Relaxed structures from a DFT study of SiH3(NEt2) adsorbed on fluorinated α-Al2O3(0001), with 15.3 bridging F per nm²

They can include metastable forms and reference structures, such as a clean host or a free molecule. Learned potentials proposed many of the starting structures, and made any amorphous part.

A slab (Al42C4F42H13NO42Si), relaxed in r2SCAN+rVV10 with the first 28 atoms held:
145
Lattice="12.5758 0 0 -6.2879 10.891 0 0 0 27" pbc="T T F"
F 10.91 0.639 5
F 1.387 1.123 5.001
F 3.873 1.349 5.001
F 6.419 2.195 5.001
F 9.472 2.679 5
F -0.618 2.905 5
F 1.928 3.751 5
F 4.981 4.235 5
F 7.466 4.461 5
F -2.563 5.307 5
F 0.489 5.791 5
F 2.975 6.017 5
F 5.521 6.863 5
F -4.002 7.347 5
F -1.516 7.573 5
F 1.03 8.419 5.001
F 4.082 8.903 5
F 6.568 9.129 5
F -3.462 9.975 5
F -0.409 10.459 5
F 2.077 10.684 5
Al 5.391 1.038 5.824
Al 0.899 2.593 5.824
Al 8.984 4.149 5.824
Al 4.492 5.705 5.824
Al 0.001 7.261 5.824
Al -4.49 8.817 5.824
Al 3.594 10.373 5.824
Al 2.696 0.519 6.153
Al 10.78 2.074 6.153
Al 6.289 3.631 6.153
Al 1.797 5.186 6.152
Al -2.694 6.742 6.152
Al 5.391 8.298 6.152
Al 0.899 9.855 6.153
O 4.28 0.076 7.066
O 6.779 0.556 7.066
O 9.605 0.924 7.067
O -0.211 1.632 7.065
O 2.287 2.112 7.066
O 5.113 2.48 7.066
O 7.873 3.188 7.066
O 10.372 3.668 7.066
O 0.623 4.036 7.065
O 3.381 4.744 7.065
O 5.88 5.224 7.065
O 8.707 5.592 7.065
O -1.11 6.299 7.066
O 1.389 6.779 7.065
O 4.215 7.148 7.065
O 6.975 7.856 7.065
O -3.103 8.336 7.066
O -0.276 8.703 7.065
O 2.483 9.412 7.066
O 4.982 9.891 7.065
O -4.767 10.259 7.066
Al 0.001 0 7.88
Al 8.085 1.556 7.888
Al 3.594 3.112 7.88
Al -0.897 4.667 7.881
Al 7.188 6.224 7.88
Al 2.695 7.78 7.879
Al -1.796 9.336 7.88
Al 5.391 1.037 8.425
Al 0.9 2.593 8.425
Al 8.984 4.149 8.426
Al 4.492 5.706 8.425
Al 0 7.26 8.425
Al -4.49 8.817 8.426
Al 3.594 10.374 8.425
O 8.363 0.114 9.243
O 11.191 0.482 9.239
O 1.115 0.961 9.242
O 3.871 1.668 9.242
O 6.697 2.038 9.241
O 9.197 2.517 9.243
O -0.62 3.225 9.24
O 2.206 3.594 9.242
O 4.705 4.074 9.24
O 7.462 4.784 9.238
O -2.286 5.15 9.242
O 0.215 5.629 9.242
O 2.972 6.336 9.242
O 5.798 6.708 9.241
O 8.299 7.186 9.242
O -1.52 7.891 9.242
O 1.307 8.261 9.239
O 3.807 8.741 9.241
O 6.566 9.448 9.242
O -3.184 9.818 9.242
O -0.686 10.294 9.238
Al 2.697 0.519 10.162
Al 10.782 2.074 10.159
Al 6.289 3.632 10.154
Al 1.797 5.186 10.163
Al -2.695 6.741 10.164
Al 5.39 8.299 10.162
Al 0.898 9.854 10.155
Al 0.003 0.001 10.476
Al 8.086 1.558 10.493
Al 3.595 3.112 10.475
Al -0.898 4.667 10.476
Al 7.186 6.225 10.474
Al 2.695 7.779 10.473
Al -1.795 9.334 10.475
F 7.04 0.399 11.297
F 9.61 1.233 11.302
F -0.481 1.47 11.308
F 2.569 1.956 11.313
F 5.111 2.798 11.309
F 7.601 3.041 11.297
F -1.926 3.511 11.306
F 0.618 4.354 11.311
F 3.109 4.58 11.311
F 6.153 5.072 11.306
F 8.7 5.91 11.31
F -1.384 6.135 11.312
F 1.668 6.625 11.311
F 4.209 7.469 11.312
F 6.7 7.693 11.311
F -2.824 8.18 11.311
F -0.28 9.021 11.31
F 2.209 9.249 11.306
F 5.26 9.739 11.311
F -4.771 10.578 11.311
F -2.278 10.803 11.312
H 6.503 3.688 13.507
H 6.02 1.208 13.578
H 1.298 10.372 13.635
H 3.003 10.778 13.557
H 9.052 3.89 13.765
C 8.379 0.041 14.142
N 8.025 1.462 14.086
H 10.533 1.986 14.053
C 6.608 1.699 14.365
C 6.239 3.17 14.428
Si 9.255 2.607 14.481
H 5.163 3.273 14.578
H 6.315 1.223 15.313
H 6.736 3.675 15.26
H 2.506 9.307 15.513
C 2.292 10.378 15.549
H 9.376 2.94 15.934
H 3.131 10.87 16.045
H 1.405 10.52 16.168

A slab (Al42C4F42H13NO42Si), relaxed in r2SCAN+rVV10 with the first 28 atoms held:
145
Lattice="12.5758 0 0 -6.2879 10.891 0 0 0 27" pbc="T T F"
F 10.91 0.639 5
F 1.387 1.123 5.001
F 3.873 1.349 5.001
F 6.419 2.195 5.001
F 9.472 2.679 5
F -0.618 2.905 5
F 1.928 3.751 5
F 4.981 4.235 5
F 7.466 4.461 5
F -2.563 5.307 5
F 0.489 5.791 5
F 2.975 6.017 5
F 5.521 6.863 5
F -4.002 7.347 5
F -1.516 7.573 5
F 1.03 8.419 5.001
F 4.082 8.903 5
F 6.568 9.129 5
F -3.462 9.975 5
F -0.409 10.459 5
F 2.077 10.684 5
Al 5.391 1.038 5.824
Al 0.899 2.593 5.824
Al 8.984 4.149 5.824
Al 4.492 5.705 5.824
Al 0.001 7.261 5.824
Al -4.49 8.817 5.824
Al 3.594 10.373 5.824
Al 2.696 0.519 6.153
Al 10.78 2.075 6.153
Al 6.289 3.631 6.153
Al 1.797 5.186 6.152
Al -2.693 6.742 6.152
Al 5.391 8.298 6.152
Al 0.899 9.854 6.153
O 4.28 0.076 7.066
O 6.778 0.556 7.066
O 9.605 0.924 7.066
O -0.212 1.632 7.066
O 2.287 2.111 7.066
O 5.113 2.48 7.066
O 7.872 3.188 7.065
O 10.371 3.668 7.066
O 0.622 4.035 7.066
O 3.382 4.744 7.065
O 5.88 5.224 7.066
O 8.706 5.592 7.065
O -1.11 6.3 7.066
O 1.389 6.78 7.065
O 4.215 7.148 7.066
O 6.974 7.856 7.066
O -3.103 8.336 7.066
O -0.276 8.704 7.066
O 2.483 9.412 7.066
O 4.981 9.891 7.066
O -4.768 10.259 7.066
Al 0.001 0 7.88
Al 8.085 1.557 7.88
Al 3.593 3.112 7.88
Al -0.897 4.668 7.885
Al 7.187 6.224 7.88
Al 2.696 7.779 7.881
Al -1.795 9.335 7.881
Al 5.39 1.037 8.426
Al 0.899 2.594 8.425
Al 8.984 4.15 8.425
Al 4.493 5.705 8.425
Al 0 7.261 8.425
Al -4.491 8.818 8.425
Al 3.593 10.372 8.426
O 8.361 0.112 9.243
O 11.188 0.482 9.242
O 1.112 0.962 9.243
O 3.87 1.669 9.243
O 6.697 2.038 9.242
O 9.195 2.515 9.239
O -0.622 3.224 9.24
O 2.209 3.594 9.237
O 4.707 4.074 9.242
O 7.464 4.78 9.242
O -2.286 5.15 9.242
O 0.214 5.629 9.239
O 2.973 6.336 9.241
O 5.799 6.706 9.242
O 8.298 7.185 9.241
O -1.52 7.895 9.239
O 1.307 8.261 9.243
O 3.807 8.74 9.243
O 6.565 9.448 9.243
O -3.185 9.819 9.242
O -0.684 10.297 9.243
Al 2.695 0.52 10.163
Al 10.779 2.075 10.156
Al 6.289 3.631 10.162
Al 1.798 5.186 10.155
Al -2.693 6.745 10.159
Al 5.39 8.298 10.164
Al 0.898 9.853 10.165
Al 0 0.001 10.476
Al 8.085 1.555 10.475
Al 3.595 3.113 10.475
Al -0.898 4.668 10.487
Al 7.188 6.224 10.476
Al 2.694 7.778 10.477
Al -1.797 9.336 10.477
F 7.057 0.401 11.313
F 9.6 1.243 11.312
F -0.487 1.47 11.312
F 2.564 1.96 11.312
F 5.109 2.8 11.312
F 7.6 3.024 11.311
F -1.937 3.509 11.297
F 0.627 4.342 11.29
F 3.109 4.581 11.31
F 6.162 5.069 11.312
F 8.704 5.91 11.308
F -1.376 6.149 11.298
F 1.667 6.62 11.31
F 4.21 7.466 11.312
F 6.701 7.692 11.311
F -2.828 8.182 11.307
F -0.283 9.022 11.312
F 2.209 9.246 11.313
F 5.26 9.737 11.312
F -4.774 10.581 11.313
F -2.283 10.805 11.312
H 9.174 4.26 13.246
H 0.636 3.115 13.623
H 10.992 2.586 13.801
H 1.198 4.769 13.8
H -2.36 6.642 13.899
H 0.049 6.899 14.06
N -0.833 4.487 14.166
C 9.329 3.868 14.25
C 0.551 4.012 14.25
H 8.665 3.012 14.39
C -1.807 3.436 14.46
Si -1.129 6.145 14.556
H 9.026 4.635 14.967
H -1.695 3.066 15.49
H 2.086 3.366 15.626
C 1.047 3.7 15.659
H -1.278 6.432 16.016
H 0.461 2.911 16.131
H 0.999 4.586 16.297

A slab (Al42C4F42H13NO42Si), relaxed in r2SCAN+rVV10 with the first 28 atoms held:
145
Lattice="12.5758 0 0 -6.2879 10.891 0 0 0 27" pbc="T T F"
F 10.91 0.639 5
F 1.387 1.123 5.001
F 3.873 1.349 5.001
F 6.419 2.195 5.001
F 9.472 2.679 5
F -0.618 2.905 5
F 1.928 3.751 5
F 4.981 4.235 5
F 7.466 4.461 5
F -2.563 5.307 5
F 0.489 5.791 5
F 2.975 6.017 5
F 5.521 6.863 5
F -4.002 7.347 5
F -1.516 7.573 5
F 1.03 8.419 5.001
F 4.082 8.903 5
F 6.568 9.129 5
F -3.462 9.975 5
F -0.409 10.459 5
F 2.077 10.684 5
Al 5.391 1.038 5.824
Al 0.899 2.593 5.824
Al 8.984 4.149 5.824
Al 4.492 5.705 5.824
Al 0.001 7.261 5.824
Al -4.49 8.817 5.824
Al 3.594 10.373 5.824
Al 2.696 0.519 6.153
Al 10.78 2.074 6.153
Al 6.289 3.631 6.153
Al 1.797 5.186 6.152
Al -2.694 6.742 6.152
Al 5.39 8.298 6.152
Al 0.899 9.855 6.153
O 4.28 0.076 7.066
O 6.779 0.556 7.066
O 9.605 0.924 7.067
O -0.211 1.632 7.066
O 2.287 2.112 7.066
O 5.113 2.48 7.066
O 7.873 3.188 7.067
O 10.372 3.668 7.066
O 0.623 4.036 7.066
O 3.381 4.744 7.065
O 5.88 5.224 7.065
O 8.707 5.592 7.065
O -1.11 6.299 7.066
O 1.389 6.779 7.065
O 4.215 7.147 7.065
O 6.975 7.856 7.066
O -3.103 8.336 7.066
O -0.276 8.703 7.065
O 2.483 9.412 7.066
O 4.982 9.891 7.065
O -4.767 10.259 7.066
Al 0.001 0 7.881
Al 8.085 1.556 7.888
Al 3.594 3.112 7.88
Al -0.897 4.667 7.88
Al 7.188 6.224 7.88
Al 2.695 7.78 7.88
Al -1.795 9.336 7.88
Al 5.392 1.037 8.425
Al 0.9 2.593 8.425
Al 8.983 4.148 8.425
Al 4.492 5.706 8.425
Al 0.001 7.26 8.425
Al -4.49 8.817 8.426
Al 3.594 10.373 8.426
O 8.363 0.114 9.244
O 11.191 0.482 9.24
O 1.114 0.961 9.242
O 3.871 1.668 9.242
O 6.697 2.037 9.242
O 9.197 2.518 9.243
O -0.62 3.225 9.24
O 2.206 3.594 9.242
O 4.705 4.074 9.24
O 7.462 4.783 9.239
O -2.286 5.15 9.242
O 0.215 5.629 9.242
O 2.972 6.336 9.242
O 5.798 6.707 9.242
O 8.299 7.185 9.242
O -1.52 7.891 9.241
O 1.308 8.261 9.239
O 3.808 8.74 9.241
O 6.566 9.448 9.242
O -3.184 9.817 9.243
O -0.685 10.294 9.239
Al 2.697 0.518 10.163
Al 10.782 2.073 10.159
Al 6.288 3.631 10.156
Al 1.798 5.187 10.163
Al -2.694 6.742 10.162
Al 5.39 8.299 10.163
Al 0.898 9.854 10.159
Al 0.002 0 10.476
Al 8.088 1.556 10.492
Al 3.594 3.112 10.474
Al -0.896 4.668 10.474
Al 7.185 6.224 10.475
Al 2.696 7.78 10.475
Al -1.795 9.334 10.476
F 7.044 0.4 11.303
F 9.611 1.238 11.304
F -0.481 1.47 11.309
F 2.568 1.957 11.312
F 5.109 2.799 11.309
F 7.599 3.037 11.298
F -1.921 3.511 11.31
F 0.618 4.355 11.311
F 3.109 4.58 11.311
F 6.157 5.069 11.311
F 8.7 5.91 11.31
F -1.385 6.134 11.312
F 1.668 6.625 11.311
F 4.21 7.467 11.311
F 6.701 7.691 11.311
F -2.824 8.179 11.311
F -0.281 9.018 11.308
F 2.21 9.25 11.304
F 5.261 9.737 11.31
F -4.771 10.578 11.311
F -2.279 10.803 11.312
H 8.967 3.965 13.135
H 6.545 2.984 13.745
H 6.041 1.312 13.775
H 0.999 10.028 13.845
H 3.4 10.5 13.761
N 8.051 1.602 14.192
C 8.952 3.944 14.223
C 6.66 2.047 14.298
Si 2.111 10.818 14.426
H 10.039 2.115 14.478
H 8.041 4.438 14.564
H 9.797 4.529 14.589
C 9.056 2.519 14.745
C 6.147 2.225 15.723
H 5.099 2.531 15.716
H 9.021 2.539 15.846
H 2.258 10.421 15.86
H 6.225 1.294 16.288
H 6.712 2.99 16.261

A slab (Al42C4F42H13NO42Si), relaxed in r2SCAN+rVV10 with the first 28 atoms held:
145
Lattice="12.5758 0 0 -6.2879 10.891 0 0 0 27" pbc="T T F"
F 10.91 0.639 5
F 1.387 1.123 5.001
F 3.873 1.349 5.001
F 6.419 2.195 5.001
F 9.472 2.679 5
F -0.618 2.905 5
F 1.928 3.751 5
F 4.981 4.235 5
F 7.466 4.461 5
F -2.563 5.307 5
F 0.489 5.791 5
F 2.975 6.017 5
F 5.521 6.863 5
F -4.002 7.347 5
F -1.516 7.573 5
F 1.03 8.419 5.001
F 4.082 8.903 5
F 6.568 9.129 5
F -3.462 9.975 5
F -0.409 10.459 5
F 2.077 10.684 5
Al 5.391 1.038 5.824
Al 0.899 2.593 5.824
Al 8.984 4.149 5.824
Al 4.492 5.705 5.824
Al 0.001 7.261 5.824
Al -4.49 8.817 5.824
Al 3.594 10.373 5.824
Al 2.696 0.519 6.153
Al 10.78 2.075 6.152
Al 6.289 3.631 6.152
Al 1.797 5.186 6.152
Al -2.693 6.742 6.152
Al 5.39 8.298 6.151
Al 0.899 9.854 6.152
O 4.28 0.076 7.066
O 6.778 0.556 7.066
O 9.604 0.924 7.065
O -0.212 1.632 7.066
O 2.287 2.112 7.065
O 5.114 2.48 7.066
O 7.873 3.188 7.065
O 10.372 3.668 7.066
O 0.622 4.036 7.067
O 3.382 4.744 7.065
O 5.88 5.224 7.066
O 8.706 5.592 7.065
O -1.109 6.3 7.066
O 1.389 6.779 7.065
O 4.216 7.148 7.065
O 6.974 7.856 7.065
O -3.103 8.336 7.065
O -0.276 8.704 7.065
O 2.483 9.411 7.066
O 4.982 9.891 7.065
O -4.768 10.259 7.066
Al 0 0.001 7.88
Al 8.085 1.556 7.88
Al 3.594 3.112 7.881
Al -0.898 4.668 7.888
Al 7.187 6.224 7.879
Al 2.696 7.779 7.879
Al -1.795 9.335 7.88
Al 5.391 1.038 8.425
Al 0.899 2.594 8.426
Al 8.985 4.149 8.425
Al 4.493 5.705 8.425
Al 0.001 7.26 8.425
Al -4.491 8.818 8.424
Al 3.594 10.372 8.425
O 8.361 0.111 9.241
O 11.188 0.482 9.239
O 1.113 0.961 9.241
O 3.871 1.668 9.242
O 6.697 2.038 9.242
O 9.196 2.515 9.239
O -0.62 3.225 9.243
O 2.209 3.594 9.239
O 4.707 4.073 9.242
O 7.464 4.78 9.241
O -2.285 5.149 9.241
O 0.215 5.63 9.243
O 2.973 6.336 9.24
O 5.799 6.706 9.242
O 8.298 7.185 9.239
O -1.521 7.895 9.238
O 1.307 8.261 9.242
O 3.808 8.741 9.242
O 6.565 9.448 9.242
O -3.185 9.819 9.242
O -0.684 10.297 9.242
Al 2.695 0.52 10.163
Al 10.779 2.075 10.159
Al 6.29 3.63 10.162
Al 1.799 5.185 10.159
Al -2.695 6.743 10.154
Al 5.391 8.299 10.162
Al 0.899 9.854 10.162
Al 0.001 0.001 10.475
Al 8.086 1.555 10.475
Al 3.595 3.112 10.476
Al -0.895 4.668 10.492
Al 7.187 6.224 10.474
Al 2.697 7.78 10.474
Al -1.798 9.336 10.474
F 7.057 0.4 11.311
F 9.6 1.239 11.307
F -0.485 1.471 11.304
F 2.566 1.957 11.31
F 5.11 2.799 11.311
F 7.602 3.024 11.311
F -1.939 3.512 11.302
F 0.628 4.351 11.304
F 3.112 4.582 11.309
F 6.161 5.068 11.312
F 8.702 5.911 11.308
F -1.384 6.149 11.296
F 1.672 6.623 11.31
F 4.211 7.467 11.311
F 6.702 7.691 11.311
F -2.826 8.181 11.31
F -0.283 9.022 11.309
F 2.208 9.245 11.312
F 5.261 9.737 11.31
F -4.773 10.579 11.311
F -2.282 10.803 11.311
H -0.039 7.096 13.11
H -2.453 6.11 13.718
H 10.871 2.264 13.843
H 0.695 2.742 13.755
H 9.621 4.437 13.759
N -0.946 4.733 14.175
C -0.05 7.077 14.198
C -2.338 5.177 14.277
Si -0.594 3.06 14.419
H 1.041 5.251 14.453
H -0.962 7.57 14.54
H 0.795 7.665 14.56
C 0.058 5.654 14.723
C -2.851 5.368 15.701
H 8.678 5.677 15.691
H 0.027 5.676 15.824
H -0.446 2.672 15.855
H -2.285 6.136 16.232
H 9.799 4.44 16.274
